Relaxed structures from a DFT study of Mn at the coincidence interface of Mo(110) with Ta-terminated WC-type TaN(0001)

They can include metastable forms and reference structures, such as a clean host or a free molecule. Learned potentials proposed many of the starting structures, and made any amorphous part.

A slab (MnMo89N42Ta56, net moment 3 μB), relaxed in r2SCAN with the first 43 atoms held:
188
Lattice="0 7.7175 0 -13.6428 0 0 0 0 35.09" pbc="T T F"
N -2.921 0.584 13.675
N -5.828 1.098 13.682
N -8.746 1.564 13.696
N -11.68 2.104 13.707
N -0.978 2.755 13.675
N -3.889 3.339 13.678
N -6.8 3.826 13.684
N -9.723 4.302 13.704
N -12.662 4.89 13.697
N -1.952 5.534 13.675
N -4.857 6.083 13.681
N -7.773 6.551 13.688
N -10.701 7.053 13.709
N 0 7.683 13.682
Ta -1.297 1.133 15.141
Ta -12.984 3.204 15.148
Ta -2.275 3.939 15.149
Ta -0.32 6.031 15.143
Ta -11.999 0.39 15.154
Ta -4.219 1.757 15.163
Ta -7.124 2.152 15.162
Ta -10.029 2.562 15.171
Ta -5.192 4.478 15.163
Ta -8.088 4.849 15.164
Ta -11.01 5.319 15.166
Ta -3.247 6.723 15.158
Ta -6.16 7.177 15.162
Ta -9.056 7.554 15.168
Mo -5.319 0.777 17.499
Mo -13.533 0.854 17.535
Mo -8.064 0.914 17.482
Mo -10.793 0.975 17.549
Mo -6.231 3.389 17.485
Mo -0.805 3.413 17.541
Mo -8.98 3.528 17.492
Mo -4.416 5.9 17.528
Mo -7.147 6.01 17.481
Mo -9.89 6.125 17.516
Mo -2.626 0.784 17.587
Mo -3.522 3.332 17.566
Mo -11.696 3.512 17.573
Mo -12.614 6.034 17.56
Mo -1.721 5.962 17.573
Ta -12.003 0.514 6.506
Ta -1.284 1.071 6.501
Ta -4.21 1.624 6.5
Ta -7.134 2.171 6.505
Ta -10.056 2.718 6.508
Ta -12.978 3.272 6.505
Ta -2.259 3.829 6.5
Ta -5.185 4.379 6.502
Ta -8.108 4.925 6.506
Ta -11.029 5.474 6.507
Ta -0.309 6.03 6.503
Ta -3.235 6.586 6.5
Ta -6.16 7.134 6.503
Ta -9.082 7.68 6.507
N -2.911 0.523 7.968
N -5.835 1.071 7.971
N -8.758 1.614 7.976
N -11.68 2.165 7.976
N -0.961 2.725 7.97
N -3.886 3.28 7.968
N -6.809 3.824 7.972
N -9.732 4.368 7.977
N -12.655 4.924 7.974
N -1.936 5.484 7.969
N -4.86 6.035 7.969
N -7.784 6.577 7.974
N -10.706 7.125 7.976
N -13.629 7.683 7.972
Ta -12.007 0.506 9.383
Ta -1.288 1.07 9.376
Ta -4.213 1.625 9.377
Ta -7.136 2.166 9.381
Ta -10.059 2.708 9.386
Ta -12.982 3.266 9.381
Ta -2.263 3.829 9.376
Ta -5.187 4.379 9.378
Ta -8.11 4.918 9.383
Ta -11.033 5.465 9.385
Ta -0.314 6.027 9.379
Ta -3.238 6.587 9.376
Ta -6.162 7.132 9.379
Ta -9.085 7.671 9.385
N -2.913 0.534 10.819
N -5.835 1.074 10.823
N -8.758 1.602 10.832
N -11.682 2.153 10.831
N -0.964 2.729 10.821
N -3.887 3.29 10.819
N -6.809 3.822 10.825
N -9.733 4.354 10.833
N -12.657 4.916 10.827
N -1.939 5.491 10.819
N -4.861 6.042 10.821
N -7.783 6.57 10.829
N -10.707 7.11 10.833
N -13.632 7.681 10.823
Ta -12.009 0.488 12.272
Ta -1.292 1.083 12.262
Ta -4.215 1.648 12.265
Ta -7.134 2.166 12.27
Ta -10.059 2.683 12.277
Ta -12.984 3.258 12.269
Ta -2.267 3.85 12.262
Ta -5.188 4.398 12.267
Ta -8.109 4.907 12.272
Ta -11.034 5.44 12.276
Ta -0.317 6.03 12.265
Ta -3.241 6.611 12.264
Ta -6.16 7.142 12.268
Ta -9.084 7.651 12.275
Mo -4.437 2.128 19.744
Mo -9.88 2.173 19.736
Mo -7.158 2.154 19.707
Mo -10.792 4.749 19.748
Mo -8.066 4.737 19.713
Mo -5.342 4.708 19.731
Mo -8.97 7.317 19.718
Mo -6.25 7.288 19.714
Mo -1.694 2.131 19.785
Mo -12.622 2.168 19.78
Mo -13.528 4.728 19.798
Mo -2.607 4.697 19.77
Mo -11.709 7.32 19.763
Mo -3.521 7.27 19.761
Mo -0.787 7.287 19.797
Mo -13.522 0.865 21.997
Mo -10.789 0.875 21.97
Mo -8.07 0.87 21.953
Mo -5.346 0.857 21.959
Mo -2.622 0.858 21.984
Mo -11.699 3.443 21.984
Mo -8.975 3.447 21.957
Mo -6.255 3.433 21.953
Mo -3.526 3.427 21.982
Mo -0.793 3.438 21.998
Mo -12.61 6.01 21.995
Mo -9.886 6.022 21.968
Mo -7.163 6.012 21.951
Mo -4.439 5.999 21.968
Mo -1.708 6.008 21.994
Mo -12.61 2.148 24.214
Mo -9.891 2.15 24.206
Mo -7.158 2.153 24.192
Mo -4.434 2.158 24.201
Mo -1.7 2.157 24.219
Mo -13.524 4.725 24.214
Mo -10.792 4.721 24.208
Mo -8.067 4.725 24.192
Mo -5.343 4.729 24.195
Mo -2.615 4.73 24.212
Mo -11.705 7.294 24.217
Mo -8.975 7.296 24.196
Mo -6.253 7.301 24.194
Mo -3.518 7.302 24.212
Mo -0.795 7.302 24.216
Mo -10.789 0.861 26.442
Mo -8.07 0.867 26.435
Mo -5.342 0.866 26.437
Mo -2.62 0.872 26.444
Mo -8.974 3.432 26.428
Mo -6.254 3.441 26.435
Mo -3.529 3.445 26.445
Mo -0.8 3.428 26.431
Mo -12.607 6.022 26.43
Mo -9.881 6.005 26.443
Mo -7.158 6.009 26.434
Mo -4.438 6.018 26.431
Mo -13.525 0.866 26.456
Mo -11.722 3.449 26.471
Mo -1.685 6.002 26.472
Mo -12.567 2.096 28.565
Mo -9.887 2.137 28.576
Mo -7.163 2.166 28.56
Mo -4.429 2.152 28.56
Mo -1.678 2.189 28.561
Mo -10.726 4.701 28.564
Mo -8.067 4.72 28.569
Mo -5.342 4.732 28.57
Mo -2.681 4.751 28.566
Mo -11.729 7.262 28.56
Mo -8.979 7.301 28.559
Mo -6.247 7.287 28.56
Mo -3.519 7.315 28.577
Mo -0.841 7.356 28.567
Mn -13.525 4.725 28.698

A slab (MnMo89N42Ta56, net moment 2.9 μB), relaxed in r2SCAN with the first 43 atoms held:
188
Lattice="0 7.7175 0 -13.6428 0 0 0 0 35.09" pbc="T T F"
N -2.921 0.584 13.675
N -5.828 1.098 13.682
N -8.746 1.564 13.696
N -11.68 2.104 13.707
N -0.978 2.755 13.675
N -3.889 3.339 13.678
N -6.8 3.826 13.684
N -9.723 4.302 13.704
N -12.662 4.89 13.697
N -1.952 5.534 13.675
N -4.857 6.083 13.681
N -7.773 6.551 13.688
N -10.701 7.053 13.709
N 0 7.683 13.682
Ta -1.297 1.133 15.141
Ta -12.984 3.204 15.148
Ta -2.275 3.939 15.149
Ta -0.32 6.031 15.143
Ta -11.999 0.39 15.154
Ta -4.219 1.757 15.163
Ta -7.124 2.152 15.162
Ta -10.029 2.562 15.171
Ta -5.192 4.478 15.163
Ta -8.088 4.849 15.164
Ta -11.01 5.319 15.166
Ta -3.247 6.723 15.158
Ta -6.16 7.177 15.162
Ta -9.056 7.554 15.168
Mo -5.319 0.777 17.499
Mo -13.533 0.854 17.535
Mo -8.064 0.914 17.482
Mo -10.793 0.975 17.549
Mo -6.231 3.389 17.485
Mo -0.805 3.413 17.541
Mo -8.98 3.528 17.492
Mo -4.416 5.9 17.528
Mo -7.147 6.01 17.481
Mo -9.89 6.125 17.516
Mo -2.626 0.784 17.587
Mo -3.522 3.332 17.566
Mo -11.696 3.512 17.573
Mo -12.614 6.034 17.56
Mo -1.721 5.962 17.573
Ta -12.003 0.514 6.506
Ta -1.284 1.071 6.501
Ta -4.21 1.624 6.5
Ta -7.134 2.17 6.504
Ta -10.056 2.718 6.508
Ta -12.978 3.272 6.504
Ta -2.259 3.829 6.5
Ta -5.185 4.379 6.501
Ta -8.108 4.925 6.506
Ta -11.029 5.474 6.507
Ta -0.309 6.03 6.503
Ta -3.235 6.586 6.5
Ta -6.16 7.134 6.503
Ta -9.082 7.68 6.507
N -2.911 0.523 7.968
N -5.835 1.071 7.97
N -8.758 1.614 7.976
N -11.68 2.165 7.975
N -0.961 2.725 7.97
N -3.886 3.28 7.968
N -6.809 3.824 7.972
N -9.732 4.368 7.977
N -12.655 4.924 7.974
N -1.936 5.484 7.968
N -4.86 6.035 7.969
N -7.784 6.577 7.974
N -10.706 7.125 7.976
N -13.629 7.683 7.971
Ta -12.007 0.506 9.383
Ta -1.288 1.07 9.376
Ta -4.213 1.625 9.376
Ta -7.136 2.166 9.381
Ta -10.059 2.708 9.385
Ta -12.982 3.266 9.381
Ta -2.263 3.829 9.376
Ta -5.187 4.379 9.378
Ta -8.11 4.918 9.383
Ta -11.033 5.465 9.385
Ta -0.314 6.027 9.378
Ta -3.238 6.587 9.376
Ta -6.162 7.132 9.379
Ta -9.085 7.671 9.385
N -2.913 0.534 10.819
N -5.835 1.074 10.823
N -8.758 1.602 10.832
N -11.682 2.153 10.831
N -0.964 2.729 10.821
N -3.887 3.29 10.819
N -6.809 3.822 10.825
N -9.733 4.354 10.833
N -12.657 4.916 10.827
N -1.939 5.491 10.819
N -4.861 6.042 10.821
N -7.783 6.57 10.829
N -10.707 7.11 10.833
N -13.632 7.681 10.823
Ta -12.009 0.488 12.272
Ta -1.292 1.083 12.262
Ta -4.215 1.648 12.265
Ta -7.134 2.166 12.27
Ta -10.059 2.683 12.277
Ta -12.984 3.258 12.269
Ta -2.267 3.85 12.262
Ta -5.187 4.398 12.267
Ta -8.109 4.907 12.272
Ta -11.034 5.44 12.276
Ta -0.317 6.03 12.265
Ta -3.241 6.611 12.264
Ta -6.16 7.142 12.268
Ta -9.084 7.651 12.275
Mo -4.436 2.128 19.745
Mo -9.878 2.176 19.734
Mo -7.157 2.155 19.709
Mo -8.063 4.737 19.712
Mo -5.345 4.706 19.729
Mo -10.791 4.75 19.748
Mo -8.97 7.318 19.721
Mo -6.25 7.288 19.715
Mo -1.696 2.131 19.785
Mo -12.62 2.167 19.78
Mo -13.526 4.729 19.796
Mo -2.607 4.698 19.769
Mo -11.707 7.32 19.761
Mo -3.523 7.269 19.76
Mo -0.788 7.287 19.797
Mo -13.521 0.866 21.991
Mo -10.79 0.874 21.975
Mo -8.068 0.871 21.955
Mo -5.346 0.859 21.961
Mo -2.619 0.861 21.988
Mo -11.697 3.442 21.984
Mo -8.975 3.448 21.96
Mo -6.25 3.432 21.961
Mo -3.527 3.43 21.98
Mo -0.792 3.44 21.987
Mo -12.612 6.015 21.994
Mo -9.882 6.021 21.967
Mo -7.161 6.013 21.954
Mo -4.438 5.998 21.965
Mo -1.709 6.008 21.992
Mo -4.42 2.147 24.214
Mo -12.617 2.158 24.211
Mo -9.884 2.153 24.206
Mo -7.157 2.157 24.196
Mo -1.703 2.158 24.201
Mo -13.523 4.727 24.21
Mo -10.792 4.729 24.208
Mo -8.064 4.727 24.197
Mo -5.342 4.728 24.196
Mo -2.612 4.727 24.206
Mo -11.702 7.299 24.21
Mo -8.971 7.302 24.201
Mo -6.246 7.298 24.195
Mo -3.523 7.298 24.195
Mo -0.804 7.309 24.225
Mo -13.523 0.87 26.444
Mo -10.796 0.869 26.446
Mo -8.06 0.869 26.439
Mo -5.342 0.866 26.434
Mn -2.614 0.868 26.409
Mo -8.973 3.439 26.443
Mo -6.243 3.442 26.433
Mo -3.523 3.444 26.44
Mo -0.812 3.419 26.444
Mo -12.618 6.013 26.444
Mo -9.881 6.015 26.445
Mo -7.151 6.01 26.44
Mo -4.412 6.036 26.436
Mo -1.705 6.01 26.444
Mo -11.707 3.445 26.451
Mo -4.396 2.136 28.516
Mo -0.825 7.325 28.519
Mo -9.885 2.148 28.562
Mo -12.631 2.174 28.57
Mo -7.146 2.157 28.561
Mo -1.686 2.186 28.58
Mo -13.53 4.732 28.572
Mo -10.795 4.728 28.567
Mo -8.06 4.721 28.565
Mo -5.334 4.727 28.569
Mo -2.611 4.732 28.574
Mo -11.712 7.295 28.564
Mo -8.968 7.3 28.561
Mo -6.23 7.282 28.566
Mo -3.537 7.276 28.579

A slab (MnMo90N42Ta56, net moment 2.2 μB), relaxed in r2SCAN with the first 43 atoms held:
189
Lattice="0 7.7175 0 -13.6428 0 0 0 0 35.09" pbc="T T F"
N -2.921 0.584 13.675
N -5.828 1.098 13.682
N -8.746 1.564 13.696
N -11.68 2.104 13.707
N -0.978 2.755 13.675
N -3.889 3.339 13.678
N -6.8 3.826 13.684
N -9.723 4.302 13.704
N -12.662 4.89 13.697
N -1.952 5.534 13.675
N -4.857 6.083 13.681
N -7.773 6.551 13.688
N -10.701 7.053 13.709
N 0 7.683 13.682
Ta -1.297 1.133 15.141
Ta -12.984 3.204 15.148
Ta -2.275 3.939 15.149
Ta -0.32 6.031 15.143
Ta -11.999 0.39 15.154
Ta -4.219 1.757 15.163
Ta -7.124 2.152 15.162
Ta -10.029 2.562 15.171
Ta -5.192 4.478 15.163
Ta -8.088 4.849 15.164
Ta -11.01 5.319 15.166
Ta -3.247 6.723 15.158
Ta -6.16 7.177 15.162
Ta -9.056 7.554 15.168
Mo -5.319 0.777 17.499
Mo -13.533 0.854 17.535
Mo -8.064 0.914 17.482
Mo -10.793 0.975 17.549
Mo -6.231 3.389 17.485
Mo -0.805 3.413 17.541
Mo -8.98 3.528 17.492
Mo -4.416 5.9 17.528
Mo -7.147 6.01 17.481
Mo -9.89 6.125 17.516
Mo -2.626 0.784 17.587
Mo -3.522 3.332 17.566
Mo -11.696 3.512 17.573
Mo -12.614 6.034 17.56
Mo -1.721 5.962 17.573
Mn -1.629 7.085 4.351
Ta -11.997 0.514 6.493
Ta -1.286 1.091 6.51
Ta -4.211 1.625 6.489
Ta -7.129 2.175 6.502
Ta -10.055 2.717 6.506
Ta -12.981 3.271 6.502
Ta -2.258 3.822 6.485
Ta -5.19 4.377 6.5
Ta -8.109 4.928 6.504
Ta -11.03 5.47 6.505
Ta -0.289 6.007 6.515
Ta -3.269 6.571 6.513
Ta -6.161 7.132 6.502
Ta -9.081 7.686 6.504
N -2.918 0.528 7.963
N -5.839 1.073 7.965
N -8.759 1.615 7.973
N -11.677 2.164 7.969
N -0.959 2.734 7.967
N -3.89 3.277 7.958
N -6.81 3.824 7.97
N -9.731 4.37 7.974
N -12.642 4.914 7.976
N -1.939 5.474 7.962
N -4.876 6.031 7.972
N -7.784 6.578 7.972
N -10.703 7.126 7.969
N -13.621 7.684 7.965
Ta -12.007 0.505 9.381
Ta -1.288 1.068 9.378
Ta -4.213 1.625 9.375
Ta -7.137 2.166 9.381
Ta -10.058 2.708 9.386
Ta -12.98 3.265 9.383
Ta -2.264 3.829 9.375
Ta -5.188 4.378 9.38
Ta -8.111 4.918 9.383
Ta -11.031 5.465 9.386
Ta -0.313 6.027 9.38
Ta -3.237 6.587 9.378
Ta -6.163 7.133 9.381
Ta -9.085 7.672 9.384
N -2.914 0.534 10.818
N -5.835 1.075 10.822
N -8.758 1.602 10.831
N -11.682 2.153 10.83
N -0.965 2.728 10.82
N -3.887 3.289 10.818
N -6.809 3.822 10.825
N -9.732 4.355 10.833
N -12.657 4.916 10.827
N -1.939 5.491 10.818
N -4.861 6.042 10.821
N -7.783 6.571 10.828
N -10.707 7.111 10.832
N -13.632 7.681 10.822
Ta -12.009 0.488 12.272
Ta -1.292 1.083 12.261
Ta -4.215 1.648 12.265
Ta -7.134 2.166 12.27
Ta -10.059 2.683 12.277
Ta -12.984 3.258 12.269
Ta -2.267 3.85 12.261
Ta -5.187 4.397 12.267
Ta -8.109 4.907 12.272
Ta -11.034 5.441 12.276
Ta -0.317 6.03 12.265
Ta -3.241 6.611 12.264
Ta -6.16 7.142 12.268
Ta -9.084 7.651 12.275
Mo -4.436 2.127 19.746
Mo -9.878 2.175 19.734
Mo -7.157 2.154 19.708
Mo -10.791 4.748 19.747
Mo -8.064 4.737 19.711
Mo -5.344 4.706 19.73
Mo -8.97 7.317 19.721
Mo -6.25 7.287 19.715
Mo -1.695 2.131 19.784
Mo -12.62 2.167 19.781
Mo -13.528 4.727 19.797
Mo -2.608 4.697 19.769
Mo -11.708 7.319 19.761
Mo -3.523 7.269 19.759
Mo -0.789 7.287 19.798
Mo -13.521 0.865 21.991
Mo -10.79 0.874 21.975
Mo -8.068 0.87 21.955
Mo -5.346 0.857 21.962
Mo -2.619 0.86 21.989
Mo -11.697 3.442 21.983
Mo -8.975 3.446 21.959
Mo -6.255 3.434 21.956
Mo -3.528 3.428 21.98
Mo -0.794 3.438 21.993
Mo -12.607 6.012 21.989
Mo -9.882 6.021 21.966
Mo -7.162 6.011 21.953
Mo -4.437 5.999 21.971
Mo -1.708 6.009 21.993
Mo -12.613 2.152 24.213
Mo -9.883 2.153 24.203
Mo -7.158 2.154 24.198
Mo -4.434 2.154 24.204
Mo -1.702 2.152 24.215
Mo -13.523 4.724 24.214
Mo -10.792 4.725 24.208
Mo -8.065 4.726 24.198
Mo -5.343 4.727 24.2
Mo -2.613 4.725 24.213
Mo -11.703 7.298 24.212
Mo -8.974 7.298 24.199
Mo -6.251 7.299 24.199
Mo -3.524 7.298 24.209
Mo -0.791 7.297 24.215
Mo -10.791 0.866 26.447
Mo -8.066 0.867 26.441
Mo -5.343 0.865 26.443
Mo -2.615 0.866 26.449
Mo -11.701 3.438 26.45
Mo -8.974 3.439 26.442
Mo -6.251 3.438 26.441
Mo -3.526 3.439 26.447
Mo -9.882 6.011 26.445
Mo -7.159 6.011 26.44
Mo -4.434 6.011 26.445
Mo -13.524 0.866 26.453
Mo -0.792 3.438 26.452
Mo -12.612 6.011 26.452
Mo -1.704 6.011 26.451
Mo -9.882 2.148 28.572
Mo -12.614 2.15 28.574
Mo -7.157 2.152 28.57
Mo -4.431 2.158 28.573
Mo -1.702 2.156 28.575
Mo -13.524 4.724 28.575
Mo -10.792 4.721 28.573
Mo -8.066 4.723 28.57
Mo -5.34 4.729 28.571
Mo -2.612 4.73 28.574
Mo -11.703 7.294 28.573
Mo -8.974 7.294 28.571
Mo -6.249 7.3 28.57
Mo -3.522 7.303 28.574
Mo -0.792 7.299 28.575

A slab (MnMo90N42Ta56, net moment 3.7 μB), relaxed in r2SCAN with the first 43 atoms held:
189
Lattice="0 7.7175 0 -13.6428 0 0 0 0 35.09" pbc="T T F"
N -2.921 0.584 13.675
N -5.828 1.098 13.682
N -8.746 1.564 13.696
N -11.68 2.104 13.707
N -0.978 2.755 13.675
N -3.889 3.339 13.678
N -6.8 3.826 13.684
N -9.723 4.302 13.704
N -12.662 4.89 13.697
N -1.952 5.534 13.675
N -4.857 6.083 13.681
N -7.773 6.551 13.688
N -10.701 7.053 13.709
N 0 7.683 13.682
Ta -1.297 1.133 15.141
Ta -12.984 3.204 15.148
Ta -2.275 3.939 15.149
Ta -0.32 6.031 15.143
Ta -11.999 0.39 15.154
Ta -4.219 1.757 15.163
Ta -7.124 2.152 15.162
Ta -10.029 2.562 15.171
Ta -5.192 4.478 15.163
Ta -8.088 4.849 15.164
Ta -11.01 5.319 15.166
Ta -3.247 6.723 15.158
Ta -6.16 7.177 15.162
Ta -9.056 7.554 15.168
Mo -5.319 0.777 17.499
Mo -13.533 0.854 17.535
Mo -8.064 0.914 17.482
Mo -10.793 0.975 17.549
Mo -6.231 3.389 17.485
Mo -0.805 3.413 17.541
Mo -8.98 3.528 17.492
Mo -4.416 5.9 17.528
Mo -7.147 6.01 17.481
Mo -9.89 6.125 17.516
Mo -2.626 0.784 17.587
Mo -3.522 3.332 17.566
Mo -11.696 3.512 17.573
Mo -12.614 6.034 17.56
Mo -1.721 5.962 17.573
Ta -12.003 0.514 6.506
Ta -1.284 1.071 6.501
Ta -4.21 1.624 6.5
Ta -7.134 2.171 6.505
Ta -10.056 2.718 6.508
Ta -12.978 3.272 6.505
Ta -2.259 3.829 6.5
Ta -5.185 4.379 6.502
Ta -8.108 4.925 6.506
Ta -11.029 5.474 6.507
Ta -0.309 6.03 6.503
Ta -3.235 6.586 6.5
Ta -6.16 7.134 6.503
Ta -9.082 7.68 6.507
N -2.911 0.524 7.968
N -5.835 1.071 7.971
N -8.758 1.614 7.976
N -11.68 2.165 7.975
N -0.961 2.725 7.97
N -3.886 3.28 7.968
N -6.809 3.824 7.972
N -9.732 4.369 7.977
N -12.655 4.924 7.974
N -1.936 5.484 7.968
N -4.86 6.035 7.969
N -7.784 6.577 7.974
N -10.706 7.125 7.976
N -13.629 7.683 7.971
Ta -12.007 0.506 9.383
Ta -1.288 1.07 9.376
Ta -4.213 1.625 9.377
Ta -7.136 2.166 9.381
Ta -10.059 2.708 9.386
Ta -12.982 3.266 9.381
Ta -2.263 3.829 9.376
Ta -5.187 4.379 9.378
Ta -8.11 4.918 9.383
Ta -11.033 5.465 9.385
Ta -0.314 6.027 9.379
Ta -3.238 6.587 9.376
Ta -6.162 7.132 9.379
Ta -9.085 7.671 9.385
N -2.913 0.534 10.819
N -5.835 1.074 10.823
N -8.758 1.602 10.832
N -11.682 2.153 10.831
N -0.964 2.729 10.821
N -3.887 3.29 10.819
N -6.809 3.822 10.826
N -9.733 4.354 10.833
N -12.657 4.916 10.827
N -1.939 5.492 10.819
N -4.861 6.042 10.821
N -7.783 6.57 10.829
N -10.707 7.111 10.833
N -13.632 7.681 10.823
Ta -12.009 0.488 12.272
Ta -1.292 1.083 12.262
Ta -4.215 1.648 12.265
Ta -7.134 2.166 12.27
Ta -10.059 2.683 12.277
Ta -12.984 3.258 12.269
Ta -2.267 3.85 12.262
Ta -5.187 4.398 12.267
Ta -8.109 4.907 12.272
Ta -11.034 5.44 12.276
Ta -0.317 6.03 12.265
Ta -3.241 6.611 12.264
Ta -6.16 7.142 12.268
Ta -9.084 7.651 12.275
Mo -4.435 2.128 19.747
Mo -9.877 2.175 19.735
Mo -7.157 2.155 19.709
Mo -10.791 4.749 19.748
Mo -8.064 4.738 19.713
Mo -5.343 4.707 19.731
Mo -8.969 7.317 19.722
Mo -6.249 7.289 19.716
Mo -1.695 2.132 19.785
Mo -12.62 2.168 19.781
Mo -13.528 4.728 19.797
Mo -2.607 4.698 19.77
Mo -11.707 7.32 19.762
Mo -3.522 7.269 19.759
Mo -0.788 7.288 19.798
Mo -13.52 0.867 21.994
Mo -10.788 0.877 21.976
Mo -8.069 0.871 21.957
Mo -5.347 0.857 21.962
Mo -2.619 0.861 21.99
Mo -11.694 3.446 21.983
Mo -8.973 3.448 21.962
Mo -6.254 3.434 21.957
Mo -3.527 3.429 21.983
Mo -0.792 3.44 21.994
Mo -12.606 6.015 21.991
Mo -9.881 6.023 21.969
Mo -7.162 6.012 21.956
Mo -4.436 6 21.973
Mo -1.707 6.011 21.994
Mo -12.61 2.155 24.214
Mo -9.882 2.156 24.207
Mo -7.156 2.156 24.202
Mo -4.433 2.157 24.205
Mo -1.701 2.155 24.215
Mo -13.521 4.728 24.215
Mo -10.789 4.729 24.21
Mo -8.064 4.728 24.2
Mo -5.343 4.731 24.201
Mo -2.612 4.727 24.214
Mo -11.699 7.299 24.213
Mo -8.972 7.302 24.202
Mo -6.251 7.302 24.2
Mo -3.523 7.3 24.21
Mo -0.788 7.3 24.216
Mo -13.512 0.884 26.433
Mo -10.79 0.872 26.448
Mo -8.062 0.87 26.445
Mo -5.336 0.86 26.447
Mo -2.612 0.873 26.443
Mo -8.975 3.443 26.448
Mo -6.248 3.439 26.441
Mo -3.532 3.428 26.427
Mo -0.791 3.438 26.447
Mo -9.88 6.016 26.447
Mo -7.157 6.013 26.442
Mo -4.437 6.013 26.445
Mo -1.702 6.015 26.444
Mo -11.704 3.451 26.454
Mo -12.605 6.016 26.451
Mo -12.615 2.16 28.568
Mo -9.88 2.154 28.576
Mo -7.156 2.154 28.573
Mo -4.425 2.156 28.567
Mo -1.699 2.16 28.593
Mo -13.535 4.742 28.626
Mo -10.795 4.731 28.584
Mo -8.062 4.726 28.575
Mo -5.345 4.742 28.585
Mo -2.622 4.711 28.58
Mo -11.693 7.288 28.587
Mo -8.973 7.299 28.576
Mo -6.243 7.298 28.581
Mo -3.507 7.292 28.623
Mo -0.777 7.325 28.578
Mn -1.7 6.021 30.651
